Relaxed point defects in ZrSSe (P-3m1)

Each is one defect in a periodic cell, named by the atoms that it adds and removes. Nearby atoms may have rearranged, and its site needn't be the most stable one. Unless it was free, the lattice is the bulk crystal's, which may come from another functional.

One S vacancy (S17Se18Zr18, charge +1, atomic moments summing to 0.6 μB), relaxed in r2SCAN+rVV10:
53
Lattice="11.1919 0 0 5.5959 9.6924 0 0 0 12.0494" pbc="T T T"
Zr 11.188 6.476 0.018
Zr 9.334 9.684 -0.001
Zr 5.598 3.222 0.125
Zr 14.912 6.474 0.127
Zr 7.468 6.472 0.15
S 3.663 2.174 1.42
S 7.55 2.173 1.401
S 9.323 5.282 1.397
S 13.041 5.317 1.424
S 11.192 8.623 1.436
S 7.368 8.673 1.39
S 14.984 8.689 1.399
S 5.595 5.382 1.525
Se 1.863 1.079 4.426
Se 5.596 1.083 4.434
Se 9.332 1.078 4.42
Se 3.723 4.299 4.439
Se 7.47 4.303 4.44
Se 11.192 4.302 4.43
Se 9.321 7.536 4.425
Se 13.064 7.538 4.42
Se 5.594 7.551 4.442
Zr 11.191 0.013 6.037
Zr 1.862 3.226 6.036
Zr 5.595 3.235 6.027
Zr 9.33 3.221 6.034
Zr 3.731 6.459 6.021
Zr 7.463 6.461 6.024
Zr 11.198 6.467 6.016
Zr 9.325 9.69 6.027
Zr 13.06 9.691 6.021
Se 7.459 2.148 7.623
Se 3.734 2.15 7.626
Se 11.194 2.158 7.64
Se 5.595 5.389 7.622
Se 9.335 5.386 7.615
Se 13.052 5.385 7.621
Se 7.461 8.616 7.624
Se 11.196 8.62 7.619
Se 14.924 8.613 7.62
S 3.858 4.383 10.582
S 7.327 4.39 10.573
S 5.601 7.38 10.574
S 1.807 1.127 10.706
S 5.586 1.105 10.658
S 9.355 1.101 10.651
S 11.201 4.237 10.713
S 9.313 7.529 10.677
S 13.071 7.519 10.658
Zr 9.09 3.35 11.811
Zr 5.576 9.434 11.797
Zr 2.111 3.376 11.868
Zr 13.036 9.676 12.028

One Se vacancy (S18Se17Zr18, charge +2), loosely relaxed in r2SCAN+rVV10:
53
Lattice="11.1919 0 0 5.5959 9.6924 0 0 0 12.0494" pbc="T T T"
Zr 3.733 -0.001 0.012
Zr 1.869 3.228 0.005
Zr 5.6 3.226 -0.001
Zr 9.328 3.228 0.004
Zr 7.468 6.461 0
Zr 11.196 6.458 -0.001
Zr 5.598 9.691 0.002
Zr 13.06 9.691 0.006
S 3.735 2.155 1.431
S 7.464 2.152 1.428
S 11.194 2.151 1.421
S 5.596 5.383 1.423
S 9.331 5.383 1.425
S 13.062 5.383 1.423
S 7.463 8.611 1.429
S 11.198 8.611 1.427
S 14.927 8.61 1.424
Se 1.841 1.102 4.427
Se 9.343 1.088 4.405
Se 11.197 4.268 4.437
Se 3.841 4.371 4.404
Se 7.353 4.387 4.4
Se 5.61 7.393 4.411
Se 13.097 7.507 4.448
Se 5.597 1.124 4.455
Se 9.304 7.513 4.461
Zr 2.05 3.336 5.815
Zr 9.152 3.332 5.798
Zr 5.602 9.494 5.785
Zr 11.2 6.482 6.015
Zr 9.35 9.677 6
Zr 13.061 9.683 5.99
Zr 5.609 3.2 6.166
Zr 7.496 6.476 6.203
Zr 14.892 6.484 6.174
Se 3.634 2.175 7.608
Se 7.59 2.16 7.605
Se 9.374 5.262 7.607
Se 13.032 5.28 7.62
Se 11.2 8.62 7.62
Se 7.376 8.713 7.594
Se 15.008 8.719 7.6
Se 5.6 5.387 7.713
S 1.87 1.074 10.632
S 5.598 1.074 10.633
S 9.332 1.077 10.627
S 3.733 4.301 10.632
S 7.465 4.305 10.632
S 11.195 4.3 10.627
S 5.601 7.538 10.629
S 9.328 7.539 10.632
S 13.06 7.538 10.626
Zr 3.732 6.463 12.043

One Zr vacancy (S18Se18Zr17, charge -4), loosely relaxed in r2SCAN+rVV10:
53
Lattice="11.1919 0 0 5.5959 9.6924 0 0 0 12.0494" pbc="T T T"
Zr 7.585 0.002 0.006
Zr 7.391 6.585 0.001
Zr 14.986 6.582 0.007
Zr 11.178 6.474 0.092
S 3.747 2.162 1.428
S 7.44 2.165 1.432
S 5.597 5.374 1.436
S 9.308 5.381 1.387
S 13.064 5.375 1.382
S 11.183 8.641 1.396
S 11.192 2.306 1.464
S 7.573 8.558 1.461
S 14.831 8.571 1.456
Se 1.863 1.082 4.428
Se 5.594 1.081 4.434
Se 9.326 1.074 4.42
Se 3.739 4.305 4.426
Se 7.455 4.308 4.435
Se 11.187 4.295 4.427
Se 5.588 7.541 4.429
Se 9.322 7.546 4.412
Se 13.063 7.554 4.413
Zr 7.464 0.007 6.023
Zr 11.189 0.004 6.024
Zr 1.87 3.237 6.029
Zr 9.318 3.226 6.03
Zr 7.466 6.465 6.017
Zr 11.198 6.469 5.995
Zr 14.915 6.456 6.019
Zr 9.322 9.691 6.025
Zr 5.591 3.227 6.054
Se 3.724 2.144 7.634
Se 7.464 2.149 7.639
Se 11.197 2.157 7.622
Se 5.596 5.399 7.622
Se 9.333 5.384 7.609
Se 13.048 5.386 7.622
Se 7.458 8.62 7.623
Se 11.193 8.616 7.613
Se 14.923 8.613 7.618
S 1.95 1.122 10.585
S 9.205 1.141 10.584
S 11.19 4.324 10.62
S 5.593 7.396 10.578
S 9.332 7.536 10.613
S 13.041 7.534 10.624
S 5.596 1.064 10.653
S 3.718 4.324 10.653
S 7.469 4.318 10.658
Zr 3.597 0.012 12.041
Zr 1.803 3.114 12.037
Zr 9.383 3.116 12.046
Zr 5.593 3.239 11.954

One Zr vacancy (S18Se18Zr17, charge -3, atomic moments summing to 0.6 μB), relaxed in r2SCAN+rVV10:
53
Lattice="11.1919 0 0 5.5959 9.6924 0 0 0 12.0494" pbc="T T T"
Zr 7.409 6.562 0.018
Zr 14.961 6.556 0.023
Zr 13.155 9.687 0.009
Zr 11.184 6.465 0.068
S 3.739 2.171 1.42
S 7.45 2.168 1.423
S 11.185 2.285 1.425
S 5.591 5.372 1.442
S 9.325 5.378 1.401
S 13.055 5.372 1.405
S 7.557 8.568 1.443
S 11.178 8.628 1.401
S 14.855 8.582 1.429
Se 1.86 1.082 4.424
Se 5.59 1.082 4.446
Se 9.332 1.077 4.416
Se 3.729 4.305 4.431
Se 7.461 4.31 4.437
Se 11.19 4.301 4.418
Se 5.591 7.544 4.427
Se 9.316 7.54 4.421
Se 13.064 7.544 4.417
Zr 7.471 0.004 6.019
Zr 11.19 0.004 6.023
Zr 5.593 3.24 6.045
Zr 9.325 3.227 6.019
Zr 13.051 3.234 6.022
Zr 3.733 6.461 6.025
Zr 7.459 6.467 6.029
Zr 11.194 6.459 6.003
Zr 9.314 9.69 6.028
Se 3.722 2.151 7.628
Se 7.469 2.153 7.626
Se 11.194 2.154 7.623
Se 5.594 5.397 7.631
Se 9.326 5.385 7.609
Se 13.055 5.389 7.616
Se 7.452 8.617 7.63
Se 11.195 8.615 7.603
Se 14.927 8.613 7.623
S 1.925 1.118 10.619
S 5.603 1.069 10.646
S 9.224 1.132 10.604
S 3.725 4.328 10.642
S 7.457 4.322 10.645
S 11.189 4.328 10.601
S 5.595 7.416 10.623
S 9.334 7.531 10.621
S 13.04 7.529 10.624
Zr 3.626 0.013 12.037
Zr 9.374 3.14 12.026
Zr 13.005 3.147 12.024
Zr 5.597 3.236 11.977

One interstitial S atom (S19Se18Zr18, charge -2), relaxed in r2SCAN+rVV10:
55
Lattice="11.1919 0 0 5.5959 9.6924 0 0 0 12.0494" pbc="T T T"
Zr 0.111 0.063 0.312
Zr 3.629 0.054 0.277
Zr 1.866 3.114 0.278
S 9.25 5.341 1.144
S 7.46 2.231 1.161
S 5.668 5.341 1.153
S 4.152 2.393 1.386
S 10.777 2.39 1.378
S 13.06 5.426 1.422
S 7.461 8.135 1.357
S 11.232 8.592 1.425
S 14.884 8.588 1.427
S 1.882 1.084 1.804
Se 7.465 4.308 4.422
Se 13.059 7.541 4.424
Se 5.574 1.064 4.466
Se 9.352 1.065 4.452
Se 3.702 4.297 4.463
Se 11.217 4.292 4.469
Se 5.593 7.574 4.459
Se 9.325 7.568 4.46
Se 1.861 1.08 4.67
Zr 7.465 0.001 6.025
Zr 5.592 3.24 6.028
Zr 9.326 3.227 6.03
Zr 7.461 6.467 6.024
Zr 11.203 6.471 6.019
Zr 14.919 6.465 6.025
Zr 9.337 9.687 6.146
Zr 16.762 9.686 6.141
Zr 13.053 3.244 6.154
Se 7.457 2.144 7.615
Se 5.587 5.394 7.615
Se 9.334 5.39 7.604
Se 3.777 2.177 7.693
Se 11.152 2.178 7.695
Se 13.056 5.431 7.66
Se 7.456 8.574 7.686
Se 11.232 8.598 7.656
Se 14.89 8.594 7.66
S 7.452 4.289 10.271
S 5.522 0.94 10.569
S 9.402 0.944 10.583
S 3.58 4.305 10.568
S 11.337 4.305 10.58
S 13.058 7.539 10.584
S 5.521 7.661 10.577
S 9.401 7.659 10.575
S 1.86 1.071 10.679
Zr 7.456 6.438 11.646
Zr 5.586 3.218 11.654
Zr 9.314 3.223 11.66
Zr 7.462 0.027 11.993
Zr 3.761 6.446 11.982
Zr 11.163 6.441 11.982

One interstitial S atom (S19Se18Zr18, charge -1, atomic moments summing to 0.7 μB), loosely relaxed in r2SCAN+rVV10:
55
Lattice="11.1919 0 0 5.5959 9.6924 0 0 0 12.0494" pbc="T T T"
Zr 1.876 3.181 0.147
Zr 0.1 0.063 0.21
Zr 3.667 0.05 0.168
S 7.432 2.218 1.193
S 5.638 5.323 1.19
S 9.257 5.34 1.202
S 10.815 2.287 1.398
S 4.147 2.368 1.426
S 13.058 5.4 1.413
S 7.404 8.234 1.386
S 11.204 8.603 1.418
S 14.896 8.596 1.403
S 2.121 1.285 1.765
Se 7.459 4.301 4.421
Se 13.055 7.534 4.42
Se 5.568 1.057 4.464
Se 9.342 1.053 4.469
Se 3.699 4.288 4.469
Se 11.213 4.284 4.459
Se 5.583 7.562 4.463
Se 9.321 7.562 4.464
Se 1.849 1.062 4.668
Zr 5.593 3.228 6.03
Zr 9.324 3.231 6.028
Zr 7.456 6.455 6.023
Zr 11.204 6.462 6.015
Zr 14.914 6.456 6.028
Zr 13.046 9.685 6.029
Zr 13.042 3.237 6.152
Zr 9.333 9.678 6.15
Zr 16.753 9.669 6.151
Se 7.46 2.137 7.615
Se 5.581 5.384 7.616
Se 9.331 5.388 7.607
Se 3.764 2.171 7.688
Se 11.147 2.168 7.694
Se 13.051 5.421 7.66
Se 7.459 8.565 7.688
Se 11.222 8.582 7.66
Se 14.881 8.589 7.666
S 7.452 4.295 10.315
S 3.599 4.311 10.55
S 5.528 0.955 10.558
S 9.385 0.966 10.578
S 1.86 1.071 10.622
S 11.291 4.31 10.578
S 13.045 7.53 10.596
S 5.536 7.638 10.574
S 9.377 7.626 10.584
Zr 5.619 3.243 11.661
Zr 9.315 3.226 11.73
Zr 7.453 6.452 11.738
Zr 7.463 0.016 11.995
Zr 3.754 6.462 11.988
Zr 11.165 6.453 12.01

One interstitial Se atom (S18Se19Zr18, charge -2), relaxed in r2SCAN+rVV10:
55
Lattice="11.1919 0 0 5.5959 9.6924 0 0 0 12.0494" pbc="T T T"
Zr 3.652 0.044 0.249
Zr 0.097 0.051 0.29
Zr 1.872 3.135 0.254
S 7.46 2.237 1.121
S 5.679 5.336 1.115
S 9.241 5.335 1.108
S 4.173 2.403 1.347
S 10.768 2.396 1.338
S 7.463 8.118 1.309
S 13.065 5.427 1.414
S 11.234 8.589 1.415
S 14.884 8.582 1.415
Se 1.891 1.081 1.962
Se 7.461 4.311 4.427
Se 13.057 7.544 4.423
Se 5.553 1.06 4.478
Se 9.36 1.06 4.474
Se 3.688 4.286 4.478
Se 11.227 4.285 4.484
Se 5.59 7.589 4.477
Se 9.321 7.587 4.475
Se 1.862 1.086 4.784
Zr 7.455 0.007 6.024
Zr 5.588 3.24 6.035
Zr 9.324 3.235 6.037
Zr 7.464 6.47 6.031
Zr 11.205 6.475 6.015
Zr 14.918 6.462 6.022
Zr 13.048 3.262 6.211
Zr 9.346 9.682 6.203
Zr 16.748 9.682 6.194
Se 7.457 2.143 7.613
Se 5.582 5.396 7.612
Se 9.335 5.395 7.604
Se 3.789 2.188 7.723
Se 11.132 2.19 7.725
Se 13.05 5.456 7.679
Se 7.456 8.558 7.717
Se 11.248 8.584 7.677
Se 14.867 8.585 7.675
S 7.456 4.284 10.23
S 5.531 0.928 10.542
S 3.572 4.314 10.539
S 9.399 0.932 10.56
S 11.347 4.312 10.557
S 13.059 7.534 10.573
S 5.509 7.661 10.55
S 9.419 7.658 10.552
S 1.86 1.072 10.689
Zr 5.586 3.22 11.604
Zr 9.316 3.221 11.616
Zr 7.456 6.435 11.596
Zr 7.465 0.021 11.978
Zr 3.764 6.442 11.966
Zr 11.164 6.434 11.971

One interstitial Se atom (S18Se19Zr18, charge -1, atomic moments summing to 0.7 μB), loosely relaxed in r2SCAN+rVV10:
55
Lattice="11.1919 0 0 5.5959 9.6924 0 0 0 12.0494" pbc="T T T"
Zr 3.701 0.036 0.132
Zr 1.888 3.19 0.129
Zr 0.086 0.047 0.176
S 7.443 2.225 1.158
S 5.655 5.324 1.15
S 9.255 5.338 1.176
S 10.807 2.283 1.371
S 4.187 2.398 1.377
S 13.067 5.401 1.406
S 7.396 8.212 1.352
S 11.214 8.606 1.409
S 14.899 8.594 1.392
Se 2.142 1.255 1.908
Se 7.45 4.302 4.427
Se 13.045 7.535 4.421
Se 9.346 1.049 4.483
Se 5.545 1.052 4.478
Se 3.677 4.28 4.48
Se 11.218 4.275 4.475
Se 5.576 7.578 4.484
Se 9.309 7.581 4.473
Se 1.829 1.061 4.768
Zr 5.581 3.231 6.036
Zr 9.316 3.234 6.036
Zr 7.455 6.457 6.03
Zr 11.193 6.465 6.011
Zr 14.906 6.452 6.027
Zr 13.037 9.69 6.028
Zr 13.033 3.247 6.203
Zr 9.33 9.674 6.199
Zr 16.727 9.666 6.207
Se 7.449 2.138 7.615
Se 5.574 5.387 7.615
Se 9.326 5.388 7.61
Se 3.771 2.179 7.718
Se 11.124 2.181 7.726
Se 13.037 5.441 7.675
Se 7.448 8.549 7.718
Se 11.229 8.575 7.674
Se 14.852 8.577 7.686
S 7.47 4.298 10.279
S 5.547 0.945 10.524
S 3.6 4.323 10.522
S 5.531 7.638 10.544
S 9.387 0.96 10.551
S 1.87 1.076 10.63
S 11.307 4.319 10.563
S 13.048 7.53 10.584
S 9.401 7.626 10.56
Zr 5.63 3.245 11.611
Zr 9.324 3.223 11.702
Zr 7.46 6.452 11.696
Zr 7.472 0.016 11.979
Zr 11.172 6.447 12.002
Zr 3.759 6.46 11.972

One interstitial Zr atom (S18Se18Zr19, charge +4), relaxed in r2SCAN+rVV10:
55
Lattice="11.1919 0 0 5.5959 9.6924 0 0 0 12.0494" pbc="T T T"
Zr 5.593 3.23 0.147
S 11.186 2.032 1.328
S 7.352 8.674 1.322
S 15.018 8.676 1.327
S 3.69 2.128 1.441
S 7.499 2.123 1.437
S 5.593 5.43 1.444
S 9.308 5.376 1.4
S 13.07 5.379 1.401
S 11.194 8.633 1.392
Zr 11.184 0.001 2.89
Se 7.48 4.314 4.446
Se 11.193 4.268 4.417
Se 9.293 7.565 4.43
Se 13.086 7.561 4.422
Se 1.85 1.064 4.468
Se 5.601 1.07 4.465
Se 9.352 1.071 4.481
Se 3.726 4.312 4.451
Se 5.603 7.561 4.473
Zr 11.199 6.46 5.921
Zr 5.601 3.236 6.051
Zr 9.322 3.304 6.083
Zr 13.063 3.289 6.071
Zr 7.523 6.415 6.084
Zr 14.866 6.417 6.088
Zr 9.375 9.671 6.093
Zr 12.988 9.664 6.097
Zr 16.774 9.689 6.338
Se 7.479 2.144 7.631
Se 3.719 2.158 7.63
Se 5.592 5.41 7.629
Se 13.019 5.405 7.642
Se 11.195 8.568 7.649
Se 11.2 2.213 7.687
Se 9.37 5.408 7.654
Se 7.512 8.588 7.688
Se 14.882 8.585 7.695
S 1.949 1.131 10.521
S 9.24 1.127 10.516
S 5.589 7.438 10.521
S 5.59 1.14 10.623
S 3.781 4.276 10.632
S 7.408 4.28 10.629
S 11.191 4.28 10.648
S 13.078 7.543 10.639
S 9.301 7.551 10.643
Zr 0.004 0.002 11.557
Zr 3.797 0.029 11.996
Zr 7.398 0.025 11.984
Zr 1.926 3.275 12.004
Zr 9.258 3.269 12.004
Zr 3.724 6.394 12.003
Zr 7.458 6.391 12.008
Zr 11.186 6.458 12.037

One interstitial Zr atom (S18Se18Zr19, charge +3, atomic moments summing to 0.6 μB), relaxed in r2SCAN+rVV10:
55
Lattice="11.1919 0 0 5.5959 9.6924 0 0 0 12.0494" pbc="T T T"
Zr 5.593 3.236 0.139
S 3.695 2.131 1.439
S 7.497 2.13 1.441
S 11.189 2.08 1.361
S 5.598 5.432 1.446
S 9.304 5.372 1.401
S 13.066 5.376 1.398
S 11.19 8.631 1.393
S 7.398 8.657 1.355
S 14.978 8.656 1.363
Zr 16.785 9.691 2.882
Se 11.191 4.273 4.421
Se 5.594 7.52 4.443
Se 9.294 7.558 4.422
Se 13.087 7.553 4.418
Se 1.883 1.08 4.45
Se 5.596 1.071 4.463
Se 9.316 1.079 4.46
Se 3.722 4.316 4.451
Se 7.486 4.324 4.457
Zr 11.2 6.465 5.925
Zr 5.594 3.236 6.038
Zr 9.324 3.286 6.087
Zr 13.061 3.276 6.068
Zr 7.509 6.436 6.085
Zr 14.879 6.428 6.088
Zr 9.365 9.662 6.084
Zr 12.999 9.662 6.089
Zr 16.78 9.682 6.223
Se 7.471 2.142 7.627
Se 3.727 2.153 7.623
Se 5.594 5.403 7.629
Se 9.363 5.41 7.642
Se 13.02 5.407 7.633
Se 11.192 8.568 7.645
Se 11.201 2.179 7.667
Se 7.491 8.603 7.679
Se 14.903 8.599 7.678
S 1.925 1.12 10.528
S 9.263 1.121 10.535
S 5.595 7.464 10.541
S 5.595 1.139 10.632
S 3.779 4.283 10.637
S 7.412 4.283 10.628
S 11.192 4.288 10.644
S 13.07 7.54 10.64
S 9.305 7.55 10.635
Zr 0.004 0.002 11.686
Zr 3.784 0.026 11.996
Zr 7.412 0.023 11.998
Zr 1.918 3.261 11.999
Zr 9.266 3.26 12.002
Zr 3.725 6.411 12.013
Zr 7.461 6.401 12.004
Zr 11.183 6.459 12.047

S in place of one Zr atom (S19Se18Zr17, charge -2), loosely relaxed in r2SCAN+rVV10:
54
Lattice="11.1919 0 0 5.5959 9.6924 0 0 0 12.0494" pbc="T T T"
Zr 2.086 3.437 0.043
Zr 11.13 6.405 0.041
Zr 7.421 6.548 0.057
Zr 9.33 9.623 0.283
S 9.35 5.207 1.309
S 14.822 8.675 1.35
S 7.546 2.114 1.359
S 5.598 5.374 1.437
S 3.786 2.23 1.497
S 11.296 2.2 1.502
S 13.107 5.453 1.452
S 11.246 8.546 1.472
S 7.58 8.494 1.559
Se 1.849 1.043 4.441
Se 5.571 1.048 4.43
Se 9.312 1.043 4.415
Se 3.706 4.284 4.429
Se 7.443 4.283 4.43
Se 11.178 4.273 4.416
Se 5.575 7.512 4.427
Se 9.313 7.506 4.44
Se 13.045 7.506 4.42
Zr 5.556 3.209 6.027
Zr 9.291 3.197 6.025
Zr 13.028 3.203 6.026
Zr 7.439 6.437 6.023
Zr 11.186 6.435 6.016
Zr 14.906 6.437 6.025
Zr 9.316 9.663 6.034
Zr 13.049 9.667 6.006
Zr 16.766 9.664 6.026
Se 3.708 2.126 7.633
Se 7.438 2.127 7.591
Se 11.177 2.12 7.625
Se 9.313 5.35 7.613
Se 13.041 5.349 7.619
Se 5.579 5.356 7.62
Se 7.442 8.589 7.627
Se 11.185 8.584 7.615
Se 14.905 8.583 7.618
S 8.761 1.15 10.264
S 3.803 4.341 10.623
S 7.519 4.308 10.648
S 11.309 4.276 10.617
S 5.668 7.433 10.6
S 13.027 7.46 10.602
S 5.383 1.064 10.692
S 9.35 7.587 10.701
S 1.86 1.167 10.79
Zr 9.456 2.982 11.825
S 11.296 0.896 11.926
Zr 13.059 9.645 11.93
Zr 5.732 3.232 12.029
Zr 15.035 6.664 12.038

S in place of one Zr atom (S19Se18Zr17, charge -1, atomic moments summing to 0.7 μB), loosely relaxed in r2SCAN+rVV10:
54
Lattice="11.1919 0 0 5.5959 9.6924 0 0 0 12.0494" pbc="T T T"
S 11.418 0.44 0.005
Zr 5.589 3.23 0
Zr 13.152 3.4 0.001
Zr 11.158 6.453 0.008
Zr 7.408 6.561 0.068
Zr 9.395 9.637 0.188
S 11.218 2.062 1.299
S 14.865 8.671 1.349
S 7.485 2.194 1.376
S 9.35 5.306 1.376
S 5.576 5.391 1.435
S 13.052 5.41 1.443
S 3.732 2.217 1.456
S 11.256 8.59 1.466
S 7.625 8.542 1.552
Se 1.863 1.043 4.434
Se 5.586 1.05 4.429
Se 9.321 1.045 4.429
Se 3.727 4.275 4.437
Se 7.453 4.275 4.426
Se 11.189 4.266 4.421
Se 5.593 7.507 4.43
Se 9.322 7.502 4.43
Se 13.057 7.507 4.425
Zr 1.857 3.196 6.027
Zr 5.585 3.201 6.028
Zr 9.308 3.2 6.024
Zr 3.731 6.436 6.025
Zr 7.46 6.427 6.024
Zr 11.193 6.431 6.014
Zr 5.594 9.659 6.026
Zr 9.327 9.653 6.025
Zr 13.053 9.659 6.019
Se 3.727 2.117 7.63
Se 7.455 2.12 7.613
Se 11.184 2.122 7.616
Se 5.591 5.356 7.617
Se 9.329 5.353 7.617
Se 13.049 5.352 7.612
Se 7.459 8.58 7.622
Se 11.191 8.58 7.618
Se 14.918 8.587 7.618
S 9.129 1.184 10.481
S 5.494 1.089 10.649
S 3.74 4.314 10.598
S 11.233 4.332 10.609
S 7.394 4.364 10.596
S 5.638 7.48 10.648
S 13.038 7.53 10.612
S 9.337 7.586 10.676
S 1.777 1.055 10.774
Zr 9.213 3.248 11.85
Zr 7.509 0.013 11.978
Zr 14.992 6.615 12.038

Zr in place of one S atom (S17Se18Zr19, charge +6), relaxed in r2SCAN+rVV10:
54
Lattice="11.1919 0 0 5.5959 9.6924 0 0 0 12.0494" pbc="T T T"
Zr 5.593 3.242 0.184
Zr 7.469 6.501 0.214
Zr 14.909 6.499 0.179
S 7.644 2.219 1.343
S 9.369 5.228 1.348
S 7.308 8.798 1.339
S 15.055 8.793 1.331
S 3.546 2.226 1.359
S 13.014 5.242 1.355
S 11.191 8.648 1.369
S 5.586 5.409 1.563
Zr 11.205 2.077 3.22
Se 1.919 1.049 4.411
Se 5.594 1.033 4.441
Se 9.293 1.038 4.386
Se 11.218 4.278 4.384
Se 9.361 7.539 4.429
Se 13.039 7.527 4.424
Se 3.685 4.249 4.451
Se 7.517 4.255 4.451
Se 5.605 7.584 4.454
Zr 5.597 3.225 6.002
Zr 3.747 6.424 5.983
Zr 7.449 6.423 5.984
Zr 11.19 6.509 6.052
Zr 9.402 9.62 6.097
Zr 12.969 9.617 6.095
Zr 9.252 3.242 6.211
Zr 1.948 3.251 6.222
Zr 5.592 9.584 6.227
Se 11.203 2.139 7.646
Se 5.603 5.371 7.596
Se 9.354 5.393 7.64
Se 13.048 5.407 7.645
Se 3.768 2.102 7.663
Se 7.451 2.095 7.654
Se 7.5 8.59 7.654
Se 11.202 8.576 7.711
Se 14.887 8.59 7.65
S 9.338 1.121 10.543
S 1.839 1.126 10.556
S 11.189 4.302 10.566
S 3.925 4.448 10.566
S 7.246 4.465 10.575
S 5.601 7.308 10.566
S 5.585 1.186 10.666
S 9.256 7.526 10.68
S 13.116 7.519 10.667
Zr 9.088 3.389 11.64
Zr 5.587 9.453 11.608
Zr 2.092 3.392 11.659
Zr 3.738 0.018 11.992
Zr 7.44 0.015 11.973
Zr 11.187 6.498 12.007

Zr in place of one S atom (S17Se18Zr19, charge +5, atomic moments summing to 0.4 μB), relaxed in r2SCAN+rVV10:
54
Lattice="11.1919 0 0 5.5959 9.6924 0 0 0 12.0494" pbc="T T T"
Zr 5.6 3.246 0.15
Zr 7.475 6.509 0.179
Zr 14.914 6.51 0.154
S 3.605 2.206 1.39
S 7.605 2.206 1.377
S 9.36 5.278 1.374
S 13.024 5.299 1.39
S 11.195 8.651 1.387
S 7.354 8.764 1.37
S 15.021 8.768 1.372
S 5.595 5.414 1.532
Zr 11.187 2.077 3.108
Se 1.9 1.049 4.386
Se 5.592 1.043 4.423
Se 9.292 1.037 4.378
Se 3.693 4.253 4.445
Se 7.504 4.259 4.446
Se 11.207 4.27 4.363
Se 9.344 7.526 4.414
Se 13.048 7.515 4.412
Se 5.602 7.564 4.449
Zr 5.594 3.219 6.004
Zr 3.745 6.42 5.992
Zr 7.443 6.417 5.994
Zr 11.188 6.5 6.02
Zr 9.393 9.619 6.055
Zr 12.975 9.617 6.062
Zr 1.93 3.238 6.184
Zr 9.258 3.232 6.182
Zr 5.589 9.592 6.193
Se 3.752 2.095 7.638
Se 7.455 2.087 7.636
Se 11.199 2.134 7.639
Se 5.598 5.363 7.608
Se 9.361 5.384 7.623
Se 13.036 5.393 7.625
Se 7.498 8.598 7.633
Se 14.885 8.597 7.632
Se 11.194 8.573 7.672
S 1.851 1.129 10.577
S 9.335 1.118 10.56
S 11.197 4.31 10.59
S 3.865 4.417 10.603
S 7.311 4.423 10.595
S 5.594 7.396 10.594
S 5.593 1.169 10.655
S 9.277 7.537 10.668
S 13.105 7.534 10.66
Zr 9.149 3.361 11.736
Zr 5.595 9.533 11.719
Zr 2.042 3.362 11.768
Zr 3.746 0.024 12.004
Zr 7.447 0.021 11.992
Zr 11.194 6.504 12.022

Zr in place of one Se atom (S18Se17Zr19, charge +6), loosely relaxed in r2SCAN+rVV10:
54
Lattice="11.1919 0 0 5.5959 9.6924 0 0 0 12.0494" pbc="T T T"
Zr 9.258 3.279 0.225
Zr 5.608 9.599 0.22
Zr 1.965 3.284 0.259
S 3.782 2.088 1.438
S 7.453 2.081 1.413
S 5.608 5.391 1.373
S 9.376 5.442 1.415
S 13.034 5.456 1.426
S 7.536 8.617 1.417
S 11.22 8.618 1.411
S 14.865 8.626 1.403
S 11.201 2.148 1.461
Se 9.3 1.07 4.338
Se 1.841 1.077 4.353
Se 11.172 4.296 4.354
Se 3.878 4.404 4.409
Se 7.277 4.434 4.424
Se 5.604 7.322 4.43
Se 5.573 1.163 4.466
Se 9.238 7.493 4.47
Se 13.114 7.485 4.469
Zr 2.025 3.331 5.692
Zr 9.135 3.325 5.688
Zr 5.575 9.492 5.684
Zr 11.169 6.49 5.979
Zr 9.332 9.67 5.974
Zr 13.031 9.684 5.972
Zr 5.582 3.2 6.213
Zr 14.882 6.477 6.223
Zr 7.472 6.476 6.276
Se 3.522 2.174 7.595
Se 7.639 2.17 7.588
Se 9.405 5.179 7.59
Se 12.966 5.204 7.594
Se 11.181 8.619 7.593
Se 7.314 8.802 7.589
Se 15.02 8.776 7.587
Se 5.58 5.381 7.777
Zr 11.253 2.166 9.358
S 9.436 1.141 10.536
S 1.826 1.133 10.584
S 5.598 1.07 10.585
S 11.225 4.215 10.59
S 13.054 7.537 10.573
S 5.609 7.611 10.647
S 9.356 7.552 10.583
S 3.675 4.26 10.666
S 7.532 4.267 10.654
Zr 5.608 3.255 12.013
Zr 3.762 6.449 11.991
Zr 7.456 6.448 11.98
Zr 11.202 6.55 12.012
Zr 9.415 9.648 12.03
Zr 12.99 9.648 11.996

Zr in place of one Se atom (S18Se17Zr19, charge +5, atomic moments summing to 0.5 μB), relaxed in r2SCAN+rVV10:
54
Lattice="11.1919 0 0 5.5959 9.6924 0 0 0 12.0494" pbc="T T T"
Zr 1.95 3.279 0.219
Zr 9.275 3.274 0.193
Zr 5.611 9.619 0.182
S 3.77 2.087 1.414
S 7.464 2.082 1.396
S 5.611 5.396 1.388
S 9.388 5.441 1.397
S 13.026 5.453 1.406
S 7.538 8.635 1.393
S 11.218 8.622 1.369
S 14.87 8.641 1.383
S 11.203 2.152 1.46
Se 1.835 1.072 4.376
Se 9.301 1.064 4.368
Se 11.17 4.286 4.379
Se 3.83 4.374 4.441
Se 7.32 4.386 4.441
Se 5.575 1.138 4.465
Se 5.589 7.38 4.452
Se 9.249 7.494 4.482
Se 13.098 7.49 4.475
Zr 1.98 3.3 5.775
Zr 9.177 3.3 5.772
Zr 5.58 9.54 5.775
Zr 11.175 6.477 5.999
Zr 9.33 9.678 5.99
Zr 13.036 9.684 5.996
Zr 5.589 3.205 6.185
Zr 7.462 6.468 6.247
Zr 14.892 6.477 6.204
Se 3.564 2.161 7.62
Se 7.596 2.153 7.618
Se 9.383 5.213 7.615
Se 12.978 5.234 7.622
Se 11.173 8.61 7.603
Se 14.989 8.744 7.62
Se 7.342 8.757 7.615
Se 5.577 5.372 7.761
Zr 11.244 2.177 9.235
S 9.439 1.15 10.526
S 1.816 1.143 10.565
S 5.603 1.091 10.571
S 11.222 4.222 10.576
S 9.344 7.547 10.565
S 13.072 7.536 10.56
S 5.611 7.599 10.642
S 3.691 4.273 10.66
S 7.522 4.278 10.651
Zr 5.61 3.261 12.024
Zr 7.457 6.45 11.987
Zr 3.765 6.451 11.999
Zr 11.205 6.54 11.976
Zr 9.411 9.655 11.989
Zr 12.999 9.656 11.967
